Relaxed structures from a DFT study of gaseous Cu(C2H4); name: (ethylene)copper

They can include metastable forms and fragments. An ion may have rearranged or come apart. Learned potentials proposed many of the starting structures.

The neutral form of Cu(C2H4) (2 C, 1 Cu and 4 H atoms, doublet), relaxed in ωB97X-D3(BJ):
7
pbc="F F F"
Cu -1.346 -0.472 1.519
C 0.521 -0.512 -0.156
C -0.089 0.664 -0.332
H 1.357 -0.621 0.527
H 0.227 -1.394 -0.716
H -0.9 0.781 -1.044
H 0.229 1.554 0.201

The cation of Cu(C2H4) (2 C, 1 Cu and 4 H atoms, charge +1, singlet), relaxed in ωB97X-D3(BJ):
7
pbc="F F F"
Cu -1.14 -0.403 1.3
C 0.466 -0.545 -0.09
C -0.155 0.654 -0.263
H 1.346 -0.635 0.542
H 0.202 -1.407 -0.699
H -0.931 0.782 -1.015
H 0.212 1.553 0.226

The anion of Cu(C2H4) (2 C, 1 Cu and 4 H atoms, charge -1, singlet), relaxed in ωB97X-D3(BJ):
7
pbc="F F F"
Cu -2.13 0.178 3.281
C -0.257 -0.271 -0.47
C 0.968 0.211 -0.625
H -0.792 -0.186 0.474
H -0.773 -0.77 -1.286
H 1.505 0.129 -1.567
H 1.479 0.709 0.193
